Relaxed structures from a DFT study of the asymmetric 43.2° grain boundary (5 -8 4)/(-10 -2 1) (Σ35) in CsCl-type RhAl

They can include metastable forms and reference structures, such as a clean host or a free molecule. Learned potentials proposed many of the starting structures, and made any amorphous part.

A form of the boundary (111 Al and 111 Rh atoms), relaxed in r2SCAN:
222
Lattice="6.6602 0 0.0005 0 13.6494 0.0088 1.4175 -6.1667 33.1367" pbc="T T T"
Rh 3.33 0 0
Al 1.332 1.634 0.181
Rh 5.999 3.264 0.325
Al 4.004 4.882 0.468
Rh 2.004 6.492 0.593
Al 6.66 8.112 0.716
Rh 4.662 9.732 0.842
Al 2.667 11.361 0.959
Rh 0.665 12.998 1.138
Al 5.335 0.985 1.322
Rh 3.337 2.616 1.48
Al 1.343 4.229 1.646
Rh 6.001 5.847 1.759
Al 4.002 7.456 1.896
Rh 1.995 9.078 1.999
Al 6.658 10.703 2.128
Rh 4.665 12.344 2.282
Al 2.665 0.344 2.478
Rh 0.666 1.973 2.628
Al 5.349 3.585 2.847
Rh 3.358 5.182 2.955
Al 1.35 6.803 3.082
Rh 6.005 8.421 3.19
Al 3.994 10.035 3.287
Rh 2 11.672 3.373
Al 6.66 -0.305 3.604
Rh 4.681 1.328 3.771
Al 2.683 2.935 4.019
Rh 0.694 4.545 4.107
Al 5.363 6.158 4.286
Rh 3.348 7.769 4.345
Al 1.316 9.372 4.509
Rh 5.979 11.011 4.561
Al 4.013 12.685 4.712
Rh 1.986 0.664 4.861
Al 6.715 2.273 5.265
Rh 4.735 3.899 5.358
Al 2.743 5.495 5.466
Rh 0.728 7.12 5.54
Al 5.352 8.723 5.708
Rh 3.307 10.345 5.686
Al 1.316 11.973 5.71
Rh 6.015 -0.046 6.051
Al 4.039 1.657 6.264
Rh 2.091 3.226 6.478
Al 6.756 4.835 6.666
Rh 4.797 6.487 6.758
Al 2.723 8.131 6.882
Al 5.235 11.34 6.939
Rh 3.158 -0.666 6.995
Rh 0.674 9.825 6.96
Rh 6.103 2.545 7.759
Rh 2.199 5.895 7.849
Al 0.732 -1.056 8.125
Al 6.81 7.518 8.06
Rh 4.74 9.082 8.12
Al 2.731 10.708 8.135
Al 3.994 3.999 8.207
Al 2.062 1.471 8.347
Al 4.883 0.3 8.391
Al 4.353 6.766 9.324
Rh 2.121 8.479 9.307
Rh 5.359 11.629 9.339
Al 0.554 5.154 9.39
Rh 2.728 -0.785 9.671
Rh 6.768 0.564 9.873
Rh 4.077 1.908 10.05
Al 6.303 9.371 10.046
Rh 1.351 3.042 10.28
Rh 5.254 4.412 10.518
Al 3.381 10.528 10.584
Al 0.743 -1.772 10.808
Rh 2.637 5.715 10.806
Rh 6.686 7.038 11.006
Al 4.728 -0.393 11.136
Al 2.111 0.888 11.386
Rh 4.034 8.296 11.434
Al 6.041 2.22 11.602
Al 3.299 3.501 11.843
Rh 1.379 9.615 11.846
Al 0.657 4.748 12.116
Rh 5.392 10.909 12.131
Al 4.706 6.037 12.348
Rh 2.727 -1.429 12.452
Al 2.026 7.316 12.636
Rh 6.723 -0.112 12.713
Rh 4.051 1.2 12.993
Al 6.024 8.598 12.996
Rh 1.374 2.486 13.249
Al 3.388 9.908 13.376
Rh 5.355 3.776 13.513
Al 0.72 -2.421 13.686
Rh 2.694 5.077 13.771
Al 4.724 -1.108 13.981
Rh 6.696 6.357 14.047
Al 2.055 0.202 14.277
Rh 4.039 7.64 14.354
Al 6.047 1.504 14.551
Rh 1.371 8.937 14.686
Al 3.368 2.809 14.827
Rh 5.374 10.247 14.984
Al 0.701 4.095 15.091
Rh 2.716 -2.091 15.293
Al 4.701 5.382 15.366
Rh 6.711 -0.785 15.578
Al 2.031 6.677 15.653
Rh 4.047 0.518 15.878
Al 6.029 7.966 15.951
Rh 1.379 1.814 16.159
Al 3.367 9.266 16.259
Rh 5.373 3.101 16.44
Al 0.71 -3.073 16.57
Rh 2.707 4.403 16.7
Al 4.713 -1.762 16.881
Rh 6.702 5.69 16.981
Al 2.051 -0.461 17.19
Rh 4.033 6.986 17.263
Al 6.049 0.827 17.488
Rh 1.369 8.289 17.562
Al 3.379 2.122 17.775
Rh 5.364 9.596 17.848
Al 7.379 3.409 18.049
Rh 2.706 -2.743 18.157
Al 4.712 4.695 18.314
Rh 6.709 -1.433 18.455
Al 2.033 6 18.59
Rh 4.042 -0.136 18.786
Al 6.026 7.302 18.863
Rh 1.385 1.147 19.094
Al 3.356 8.612 19.16
Rh 5.386 2.427 19.37
Al 7.36 9.926 19.455
Rh 2.725 3.728 19.627
Al 4.692 -2.404 19.765
Rh 6.707 5.018 19.891
Al 2.056 -1.094 20.144
Rh 4.029 6.304 20.148
Rh 1.357 7.616 20.428
Al 6.055 0.188 20.505
Rh 5.353 8.934 20.689
Al 3.375 1.468 20.793
Rh 2.688 -3.405 21.01
Al 7.423 2.756 21.024
Rh 6.701 -2.111 21.295
Al 4.781 4.003 21.298
Al 2.039 5.284 21.538
Rh 4.047 -0.792 21.707
Al 5.97 6.616 21.755
Al 3.352 7.897 22.005
Rh 1.394 0.466 22.135
Rh 5.443 1.789 22.335
Al 7.337 9.276 22.333
Al 4.699 -3.024 22.556
Rh 2.826 3.092 22.623
Rh 6.73 4.462 22.861
Al 1.777 -1.867 23.094
Rh 4.003 5.596 23.091
Rh 1.312 6.94 23.268
Rh 5.352 8.289 23.47
Rh 2.722 -4.124 23.802
Rh 5.959 -0.975 23.833
Al 3.727 0.738 23.817
Al 7.526 2.35 23.751
Al 3.197 7.205 24.75
Al 6.018 6.033 24.793
Al 4.087 3.505 24.933
Al 5.349 -3.204 25.005
Rh 3.34 -1.578 25.02
Al 7.348 8.56 25.015
Al 1.27 -0.013 25.081
Rh 5.881 1.609 25.292
Rh 1.977 4.959 25.382
Rh 4.922 8.17 26.146
Al 2.846 -3.836 26.202
Rh 7.406 -2.321 26.181
Al 5.357 -0.627 26.259
Rh 3.283 1.017 26.383
Al 1.325 2.669 26.474
Rh 5.989 4.278 26.663
Al 4.041 5.848 26.877
Rh 2.065 7.55 27.09
Al 6.764 -4.469 27.431
Al 2.728 -1.219 27.433
Rh 4.773 -2.841 27.455
Rh 7.352 0.384 27.601
Al 5.337 2.009 27.675
Rh 3.345 3.605 27.783
Al 1.365 5.231 27.875
Rh 6.094 6.84 28.279
Al 4.067 -5.181 28.429
Rh 2.102 -3.507 28.58
Al 6.764 -1.868 28.631
Rh 4.732 -0.265 28.796
Al 2.717 1.346 28.855
Rh 7.386 2.959 29.034
Al 5.397 4.569 29.121
Rh 3.4 6.176 29.37
Al 1.42 7.81 29.536
Rh 6.08 -4.168 29.767
Al 4.087 -2.531 29.854
Rh 2.075 -0.917 29.95
Al 6.73 0.702 30.058
Rh 4.722 2.322 30.186
Al 2.732 3.919 30.293
Rh 7.414 5.531 30.513
Al 5.415 7.16 30.663
Rh 3.415 -4.84 30.858
Al 1.422 -3.199 31.012
Rh 6.086 -1.574 31.141
Al 4.078 0.048 31.244
Rh 2.079 1.657 31.381
Al 6.737 3.276 31.495
Rh 4.743 4.888 31.66
Al 2.745 6.519 31.819
Rh 7.415 -5.494 32.002
Al 5.413 -3.857 32.181
Rh 3.418 -2.228 32.299
Al 1.42 -0.608 32.424
Rh 6.076 1.012 32.548
Al 4.076 2.622 32.673
Rh 2.081 4.24 32.816
Al 6.748 5.87 32.96

A form of the boundary (102 Al and 102 Rh atoms), relaxed in r2SCAN:
204
Lattice="6.6602 0 0.0014 0 13.6494 0.0106 -2.1568 5.0272 30.6506" pbc="T T T"
Rh 0 0 0
Al 4.673 1.626 0.204
Rh 2.673 3.25 0.378
Al 0.676 4.875 0.498
Rh 5.333 6.494 0.594
Al 3.328 8.108 0.685
Rh 1.33 9.732 0.795
Al 5.999 11.374 0.943
Rh 4.002 13.009 1.126
Al 2.014 0.981 1.354
Rh 0.014 2.608 1.51
Al 4.69 4.214 1.688
Rh 2.688 5.818 1.775
Al 0.664 7.443 1.896
Rh 5.323 9.073 1.961
Al 3.355 10.711 2.029
Rh 1.329 12.367 2.238
Al 6.031 13.982 2.506
Rh 4.035 1.954 2.69
Al 2.039 3.561 2.896
Rh 0.024 5.177 2.963
Al 4.668 6.794 3.126
Rh 2.669 8.398 3.102
Al 0.64 10.044 3.211
Rh 5.332 11.698 3.349
Al 3.35 13.353 3.67
Rh 1.399 1.283 3.83
Al 6.078 2.911 4.122
Rh 4.091 4.525 4.185
Al 2.038 6.155 4.258
Rh -0.027 7.77 4.336
Rh 2.661 11.006 4.317
Al 4.626 9.417 4.49
Al 0.802 12.641 4.833
Rh 5.42 14.266 4.927
Al 3.429 2.205 5.337
Rh 1.464 3.874 5.332
Al 1.905 8.847 5.497
Al 6.142 5.475 5.577
Rh 4.001 7.273 5.574
Rh -0.046 10.373 5.56
Al 4.495 11.942 5.715
Al 0.894 1.502 6.445
Al 3.721 5.023 6.638
Rh 1.489 6.571 6.602
Rh 5.511 3.048 6.65
Rh 2.321 11.32 6.907
Al 5.933 7.999 7
Rh -0.302 12.806 7.09
Rh 3.623 14.03 7.174
Al 3.112 9.065 7.717
Al 0.282 10.416 8.009
Rh 2.086 4.035 8.058
Rh -0.484 5.501 8.218
Al 4.314 11.69 8.319
Al 1.66 13.065 8.529
Rh 3.59 6.781 8.561
Al 5.553 14.456 8.68
Rh 0.95 8.097 8.936
Al 2.897 1.921 8.986
Al 0.089 3.204 9.179
Rh 4.983 9.374 9.274
Al 4.212 4.44 9.452
Rh 2.302 10.682 9.638
Al 1.561 5.777 9.763
Rh -0.374 12.02 9.873
Al 5.589 7.052 10.125
Rh 3.595 13.329 10.135
Rh 0.893 14.605 10.415
Al 2.939 8.368 10.506
Rh 4.91 2.231 10.672
Al 0.291 9.69 10.831
Rh 2.235 3.51 10.92
Al 4.291 11.004 11.136
Rh -0.436 4.802 11.197
Al 1.609 12.324 11.428
Rh 3.574 6.105 11.479
Al 5.591 13.619 11.711
Rh 0.916 7.394 11.822
Al 2.908 14.917 11.979
Rh 4.929 8.7 12.144
Al 0.247 2.558 12.248
Al 4.233 3.842 12.505
Rh 2.271 10.005 12.457
Rh -0.395 11.319 12.736
Al 1.573 5.127 12.778
Rh 3.594 12.622 13.026
Al 5.575 6.419 13.085
Rh 0.926 13.913 13.339
Al 2.918 7.716 13.4
Rh 4.918 15.21 13.61
Al 0.261 9.021 13.717
Rh 2.249 2.861 13.863
Al 4.264 10.33 14.026
Rh -0.419 4.157 14.132
Al 1.599 11.634 14.331
Rh 3.579 5.451 14.406
Al 5.592 12.933 14.626
Rh 0.918 6.742 14.722
Al 2.928 14.23 14.912
Rh 4.915 8.043 15.027
Al 0.257 15.528 15.189
Rh 2.255 9.35 15.324
Al 4.252 3.173 15.458
Rh -0.405 10.657 15.62
Al 1.582 4.47 15.735
Rh 3.592 11.959 15.925
Al -1.082 5.767 16.021
Rh 0.931 13.249 16.241
Al 2.911 7.067 16.317
Rh 4.928 14.543 16.515
Al 0.246 8.37 16.621
Rh 2.26 15.84 16.784
Al 4.249 9.679 16.93
Rh -0.408 3.491 17.037
Al 1.592 10.984 17.247
Rh 3.583 4.788 17.308
Rh 0.915 6.079 17.621
Al -1.066 12.281 17.562
Rh 4.904 7.382 17.911
Al 2.936 13.573 17.869
Al 0.276 14.858 18.142
Rh 2.238 8.696 18.19
Al 4.263 16.143 18.399
Rh -0.42 10.001 18.503
Al 1.602 3.784 18.668
Rh 3.593 11.306 18.825
Al -1.081 5.082 18.936
Al 2.901 6.377 19.219
Rh 0.935 12.596 19.168
Al 0.219 7.697 19.511
Rh 4.946 13.899 19.45
Rh 2.274 15.191 19.727
Al 4.218 9.01 19.816
Rh -0.401 16.47 19.975
Al 1.57 10.333 20.141
Rh 3.616 4.095 20.232
Rh 0.915 5.371 20.512
Al -1.08 11.649 20.523
Rh 4.883 6.68 20.774
Al 2.949 12.924 20.885
Rh 2.208 8.018 21.009
Al 0.298 14.26 21.196
Rh -0.473 9.327 21.373
Al 4.42 15.497 21.468
Rh 3.559 10.603 21.711
Al 1.612 16.78 21.661
Al -1.044 4.244 21.968
Al 2.849 5.636 22.118
Rh 0.919 11.919 22.086
Al 0.195 7.011 22.328
Rh 4.993 13.2 22.429
Al 4.227 8.284 22.638
Rh 2.424 14.666 22.589
Al 1.398 9.636 22.93
Rh 0.887 4.67 23.473
Rh 4.811 5.894 23.557
Al -1.424 10.702 23.647
Rh 2.189 7.381 23.74
Rh 3.02 12.13 24.046
Al 0.789 13.678 24.009
Rh -1.002 15.652 23.997
Al 3.616 17.198 24.202
Al 0.015 6.758 24.932
Rh 4.555 8.328 25.087
Al 2.604 9.853 25.15
Rh 0.509 11.428 25.073
Al -1.632 13.225 25.07
Rh 3.045 14.827 25.315
Al 1.08 16.496 25.31
Rh -0.91 4.434 25.72
Al 3.708 6.06 25.814
Al -0.117 9.284 26.157
Rh 1.848 7.695 26.33
Rh 4.536 10.931 26.311
Al 2.471 12.546 26.389
Rh 0.419 14.176 26.462
Al -1.568 15.789 26.525
Rh 3.111 17.417 26.817
Al 1.159 5.347 26.977
Rh -0.823 7.003 27.298
Al 3.87 8.656 27.436
Rh 1.841 10.303 27.545
Al -0.158 11.906 27.521
Rh 4.485 13.523 27.684
Al 2.471 15.139 27.752
Rh 0.474 16.747 27.957
Al -1.522 4.719 28.141
Rh 3.18 6.334 28.409
Al 1.154 7.99 28.618
Rh -0.814 9.627 28.686
Al 3.846 11.257 28.751
Rh 1.822 12.882 28.872
Al -0.18 14.487 28.959
Rh 4.496 16.092 29.137
Al 2.496 17.72 29.293
Rh 0.507 5.692 29.521
Al -1.49 7.326 29.704
Rh 3.179 8.969 29.852
Al 1.181 10.593 29.962
Rh -0.823 12.206 30.053
Al 3.834 13.825 30.149
Rh 1.837 15.45 30.269
Al -0.164 17.075 30.443

A form of the boundary (107 Al and 107 Rh atoms), relaxed in r2SCAN:
214
Lattice="6.6602 0 0.0032 0 13.6494 0.013 1.0739 -2.7732 31.9584" pbc="T T T"
Rh 1.329 8.462 0.196
Al 6.001 10.093 0.388
Rh 4.014 11.695 0.499
Al 2.005 13.321 0.596
Rh 6.667 1.28 0.705
Al 4.663 2.897 0.798
Rh 2.665 4.534 0.936
Al 0.666 6.176 1.144
Rh 5.334 7.814 1.32
Al 3.344 9.441 1.544
Rh 1.35 11.059 1.64
Al 6.015 12.671 1.801
Rh 4.007 0.627 1.86
Al 2.006 2.235 1.991
Rh 6.673 3.865 2.076
Al 4.677 5.505 2.232
Rh 2.661 7.16 2.451
Al 0.691 8.792 2.728
Rh 5.367 10.412 2.874
Al 3.381 12.012 3.008
Rh 1.376 -0.031 3.062
Al 6.012 1.578 3.206
Rh 4.014 3.19 3.208
Al 1.997 4.836 3.362
Rh 6.649 6.491 3.568
Al 4.665 8.169 3.826
Rh 2.707 9.732 4.019
Al 0.744 11.386 4.198
Rh 5.418 12.984 4.277
Al 3.384 0.947 4.405
Rh 1.359 2.559 4.41
Al 6.026 4.168 4.498
Rh 4.002 5.773 4.573
Al 2.026 7.345 4.997
Rh 6.742 9.138 5.174
Rh 2.789 12.339 5.446
Al 0.77 0.41 5.591
Rh 5.391 1.937 5.627
Al 3.385 3.581 5.64
Rh 1.374 5.066 5.729
Al 4.835 10.744 5.653
Al 5.599 6.954 5.983
Al 2.481 9.485 6.55
Rh 2.75 1.414 6.802
Rh 5.532 4.625 6.84
Al 4.914 -0.208 6.874
Al 0.591 2.752 7.124
Al 1.078 11.859 7.059
Rh 3.312 6.252 7.191
Rh 0.832 7.564 7.353
Rh 4.718 8.821 7.547
Al 3.735 3.788 8.175
Rh 5.731 11.353 8.157
Al 1.187 5.206 8.265
Rh 3.095 12.584 8.397
Rh 0.507 0.3 8.452
Al 5.3 6.506 8.622
Al 2.683 7.858 8.907
Rh 4.525 1.54 8.961
Al 6.662 9.146 9.072
Rh 1.813 2.856 9.321
Al 3.763 10.359 9.348
Rh 5.877 4.176 9.63
Al 1.145 11.666 9.704
Al 5.189 -0.677 9.926
Rh 3.208 5.492 9.963
Al 2.512 0.592 10.148
Rh 0.59 6.817 10.206
Al 6.5 1.856 10.49
Rh 4.58 8.108 10.507
Rh 1.887 9.387 10.807
Al 3.865 3.161 10.869
Rh 5.868 10.671 11.045
Al 1.208 4.484 11.168
Rh 3.192 11.976 11.301
Al 5.231 5.793 11.46
Rh 0.53 -0.369 11.589
Al 2.568 7.113 11.792
Rh 4.531 0.907 11.889
Al 6.555 8.408 12.07
Rh 1.863 2.193 12.201
Al 3.879 9.712 12.35
Rh 5.87 3.503 12.493
Al 1.201 11.007 12.626
Rh 3.211 4.807 12.801
Al 5.2 12.291 12.886
Rh 0.552 6.115 13.085
Al 2.534 -0.064 13.176
Rh 4.552 7.416 13.389
Al 6.527 1.231 13.476
Rh 1.882 8.715 13.7
Al 3.863 2.525 13.774
Rh 5.873 10.018 13.961
Al 1.211 3.824 14.072
Rh 3.206 11.317 14.234
Al 5.209 5.13 14.373
Rh 0.541 -1.041 14.522
Al 2.547 6.433 14.68
Rh 4.537 0.251 14.806
Al 6.545 7.736 14.977
Rh 1.872 1.545 15.102
Al 3.879 9.037 15.268
Rh 5.869 2.851 15.378
Al 1.214 10.336 15.556
Rh 3.207 4.15 15.684
Al 5.208 11.631 15.837
Rh 0.545 5.453 15.98
Al 2.541 -0.724 16.123
Rh 4.543 6.756 16.276
Al 6.535 0.571 16.405
Rh 1.881 8.055 16.583
Al 3.87 1.87 16.692
Rh 5.877 9.362 16.859
Al 1.205 3.171 16.983
Rh 3.212 10.656 17.154
Al 5.202 4.474 17.281
Rh 7.209 11.948 17.438
Al 2.54 5.777 17.587
Rh 4.544 -0.41 17.726
Al 6.538 7.082 17.889
Rh 1.876 0.889 17.999
Al 3.886 8.382 18.186
Rh 5.868 2.192 18.26
Al 1.223 9.676 18.484
Rh 3.197 3.491 18.572
Al 5.215 10.971 18.785
Rh 7.198 4.792 18.875
Al 2.549 -1.384 19.074
Rh 4.538 6.1 19.16
Al 6.548 -0.1 19.334
Rh 1.879 7.403 19.468
Al 3.87 1.194 19.611
Rh 5.887 8.714 19.759
Al 1.195 2.499 19.89
Rh 3.219 9.999 20.071
Al 5.181 3.794 20.168
Rh 7.22 11.275 20.372
Al 2.519 5.114 20.5
Rh 4.558 -1.069 20.659
Al 6.542 6.423 20.793
Rh 1.882 0.236 20.915
Al 3.884 7.746 21.091
Rh 5.862 1.52 21.154
Rh 3.17 2.799 21.454
Al 1.25 9.051 21.47
Rh 7.159 4.09 21.754
Al 5.238 10.315 21.813
Rh 4.541 5.414 21.998
Al 2.56 11.584 22.035
Al 6.604 -0.76 22.256
Rh 1.872 6.731 22.331
Al 3.986 0.548 22.612
Rh 5.936 8.051 22.64
Al 1.088 1.761 22.889
Rh 3.224 9.367 22.999
Al 5.066 3.048 23.053
Al 2.45 4.401 23.338
Rh 7.243 10.607 23.509
Rh 4.654 -1.677 23.564
Al 6.563 5.701 23.695
Rh 2.019 -0.446 23.803
Al 4.015 7.119 23.785
Rh 3.032 2.086 24.414
Rh 6.917 3.343 24.607
Rh 4.438 4.655 24.769
Al 7.158 8.154 24.837
Al 6.671 -0.952 24.901
Rh 2.218 6.281 25.12
Al 2.836 11.115 25.086
Rh 5 9.493 25.159
Al 5.268 1.422 25.41
Al 2.151 3.953 25.978
Rh 6.376 5.841 26.231
Al 2.915 0.163 26.308
Al 4.364 7.325 26.321
Rh 2.358 8.97 26.334
Al 6.979 10.497 26.369
Rh 4.96 -1.432 26.514
Rh 1.007 1.769 26.787
Al 5.724 3.562 26.963
Rh 3.747 5.133 27.388
Al 1.724 6.738 27.463
Rh 6.391 8.348 27.55
Al 4.365 9.96 27.555
Rh 2.332 -2.077 27.683
Al 7.005 -0.479 27.763
Rh 5.042 1.175 27.941
Al 3.085 2.738 28.135
Rh 1.101 4.416 28.392
Al 5.752 6.071 28.598
Rh 3.736 7.717 28.753
Al 1.737 9.328 28.755
Rh 6.374 10.937 28.898
Al 4.369 -1.105 28.952
Rh 2.383 0.495 29.086
Al 7.059 2.115 29.233
Rh 5.089 3.746 29.51
Al 3.072 5.402 29.729
Rh 1.076 7.042 29.885
Al 5.743 8.672 29.97
Rh 3.743 10.28 30.101
Al 1.734 -1.764 30.16
Rh 6.4 -0.153 30.321
Al 4.406 1.466 30.417
Rh 2.416 3.093 30.641
Al 7.083 4.731 30.817
Rh 5.085 6.373 31.024
Al 3.086 8.01 31.163
Rh 1.082 9.626 31.255
Al 5.745 -2.415 31.364
Rh 3.735 -0.788 31.461
Al 1.749 0.814 31.573
Rh 6.42 2.445 31.765
Al 4.404 4.051 31.958

A form of the boundary (107 Al and 107 Rh atoms), relaxed in r2SCAN:
214
Lattice="6.6602 0 -0.0048 0 13.6494 0.0062 -2.7665 -5.6568 32.0937" pbc="T T T"
Al 3.33 6.825 0
Rh 1.336 8.435 0.139
Al 5.996 10.055 0.25
Rh 4.002 11.683 0.409
Al 1.998 13.327 0.582
Rh 0 1.312 0.737
Al 4.664 2.941 0.914
Rh 2.67 4.555 1.042
Al 0.674 6.17 1.188
Rh 5.334 7.783 1.299
Al 3.332 9.395 1.437
Rh 1.337 11.03 1.552
Al 6 12.676 1.714
Rh 3.996 0.667 1.861
Al 2.004 2.291 2.081
Rh 0.004 3.913 2.197
Al 4.682 5.517 2.373
Rh 2.687 7.113 2.482
Al 0.683 8.734 2.616
Rh 5.342 10.364 2.698
Al 3.348 12.007 2.828
Rh 1.33 0.015 3.021
Al 6.018 1.643 3.236
Rh 4.014 3.266 3.376
Al 2.029 4.867 3.568
Rh 0.024 6.476 3.654
Al 4.695 8.081 3.814
Rh 2.685 9.676 3.87
Al 0.66 11.327 3.973
Rh 5.323 -0.639 4.107
Al 3.323 1.005 4.37
Rh 1.374 2.602 4.547
Al 6.051 4.229 4.792
Rh 4.06 5.821 4.866
Al 2.043 7.457 5.01
Rh 0.033 9.054 5.055
Al 4.676 10.679 5.124
Rh 2.647 12.256 5.148
Al 0.767 0.341 5.613
Rh 5.371 1.964 5.625
Al 3.394 3.546 6.001
Rh 1.42 5.203 6.002
Al 6.082 6.746 6.28
Rh 4.086 8.421 6.272
Rh -0.024 11.683 6.303
Al 4.383 -0.268 6.461
Al 1.953 10.152 6.509
Al 0.862 2.877 7.185
Rh 5.489 4.399 7.312
Al 3.56 6.223 7.385
Rh 1.455 7.828 7.42
Rh 4.043 11.11 7.434
Al -0.644 9.432 7.563
Rh 2.019 -0.709 7.662
Rh -0.491 0.601 7.833
Rh 3.42 1.837 7.879
Rh 1.71 5.339 8.731
Al 3.296 9.021 8.693
Rh 5.647 7.076 8.812
Al -0.032 11.877 8.76
Al 4.034 -0.496 9.065
Al 1.4 0.898 9.327
Al 5.314 2.255 9.407
Al 2.664 3.366 9.721
Rh 0.637 9.528 9.685
Al -0.296 4.714 9.892
Rh 4.611 10.831 10.069
Al 3.811 5.963 10.179
Al 1.22 7.214 10.339
Rh 1.974 -1.481 10.353
Rh -0.679 -0.136 10.619
Rh 3.318 1.156 10.878
Al 5.249 8.554 10.856
Rh 0.602 2.446 11.147
Al 2.599 9.865 11.25
Rh 4.599 3.712 11.401
Al -0.039 11.164 11.541
Rh 1.899 5.002 11.619
Al 3.97 -1.173 11.864
Rh -0.775 6.305 11.864
Al 1.309 0.139 12.146
Rh 3.228 7.58 12.192
Al 5.295 1.455 12.447
Rh 0.601 8.865 12.546
Al 2.599 2.754 12.704
Rh 4.604 10.172 12.875
Al -0.071 4.052 12.965
Rh 1.945 -2.164 13.189
Al 3.907 5.333 13.216
Rh -0.709 -0.852 13.468
Al 1.244 6.608 13.486
Rh 3.282 0.453 13.756
Al 5.242 7.894 13.797
Rh 0.617 1.75 14.056
Al 2.592 9.19 14.126
Rh 4.602 3.045 14.335
Al -0.058 10.494 14.436
Rh 1.931 4.346 14.581
Al 3.944 -1.84 14.751
Rh -0.743 5.639 14.843
Al 1.283 -0.534 15.055
Rh 3.255 6.925 15.144
Al 5.28 0.764 15.35
Rh 0.592 8.216 15.441
Al 2.614 2.061 15.637
Rh 4.594 9.521 15.745
Al -0.06 3.356 15.91
Rh 1.935 -2.821 16.047
Al 3.93 4.651 16.185
Rh -0.723 -1.514 16.349
Al 1.257 5.947 16.457
Rh 3.278 -0.209 16.653
Al -1.409 7.243 16.745
Rh 0.616 1.083 16.95
Al 2.588 8.541 17.039
Rh 4.614 2.368 17.251
Al -0.073 9.847 17.343
Rh 1.94 3.662 17.514
Al 3.929 -2.487 17.659
Rh -0.731 4.962 17.76
Al 1.279 -1.182 17.968
Rh 3.254 6.258 18.038
Al -1.371 0.113 18.297
Rh 0.589 7.554 18.338
Al 2.627 1.4 18.608
Rh 4.58 8.859 18.626
Al -0.036 2.675 18.879
Rh 1.925 10.171 18.905
Al 3.941 3.955 19.129
Rh -0.734 -2.164 19.219
Al 1.272 5.254 19.391
Rh 3.27 -0.857 19.549
Al -1.424 6.553 19.648
Rh 0.642 0.427 19.902
Al 2.562 7.869 19.949
Rh 4.646 1.703 20.23
Al -0.1 9.18 20.23
Rh 1.972 3.005 20.475
Al 3.909 -3.156 20.553
Rh -0.729 4.295 20.694
Al 1.272 -1.858 20.844
Rh 3.268 5.561 20.947
Al -1.378 -0.547 21.238
Rh 0.553 6.851 21.216
Rh 4.549 8.143 21.476
Rh 1.897 9.488 21.741
Al 2.65 0.793 21.755
Al 0.06 2.044 21.916
Rh -0.74 -2.824 22.025
Al 4.167 3.293 22.202
Rh 3.234 -1.521 22.41
Al 1.207 4.641 22.373
Al -1.443 5.752 22.688
Al 2.471 7.11 22.767
Al -0.163 8.503 23.03
Al 3.903 -3.869 23.335
Rh -1.776 0.931 23.283
Al 0.574 -1.014 23.401
Rh 2.161 2.669 23.363
Rh 0.451 6.17 24.215
Rh 4.361 7.407 24.261
Rh 1.852 8.717 24.432
Al 4.515 -1.425 24.531
Rh -0.172 -3.103 24.66
Rh 2.416 0.18 24.675
Al 0.311 1.785 24.709
Rh -1.618 3.609 24.782
Al 3.009 5.131 24.909
Al 1.918 -2.144 25.585
Al -0.512 8.276 25.633
Rh 3.895 -3.676 25.791
Rh -0.215 -0.414 25.822
Al -2.212 1.261 25.815
Rh 2.451 2.804 26.093
Al 0.477 4.461 26.094
Rh -1.501 6.043 26.47
Al 3.104 7.666 26.482
Rh 1.223 -4.249 26.946
Al -0.806 -2.672 26.971
Rh 3.838 -1.047 27.039
Al 1.827 0.551 27.085
Rh -0.189 2.186 27.228
Al -2.18 3.779 27.303
Rh 2.497 5.406 27.547
Al 0.547 7.003 27.724
Rh -1.452 8.646 27.987
Al 3.211 -3.319 28.121
Rh 1.186 -1.669 28.224
Al -0.824 -0.073 28.281
Rh 3.847 1.531 28.441
Al 1.842 3.14 28.526
Rh -0.143 4.741 28.718
Al -2.148 6.364 28.859
Rh 2.541 7.992 29.074
Al 0.523 -4 29.266
Rh -1.471 -2.357 29.396
Al 3.188 -0.726 29.478
Rh 1.183 0.894 29.612
Al -0.811 2.491 29.721
Rh 3.867 4.094 29.897
Al 1.867 5.716 30.013
Rh -0.126 7.34 30.233
Al -2.13 -4.668 30.38
Rh 2.534 -3.023 30.543
Al 0.539 -1.388 30.657
Rh -1.464 0.224 30.796
Al 3.196 1.838 30.906
Rh 1.2 3.452 31.053
Al -0.793 5.066 31.18
Rh 3.871 6.695 31.357
Al 1.873 -5.32 31.512
Rh -0.131 -3.676 31.686
Al -2.125 -2.048 31.844
Rh 2.535 -0.428 31.955
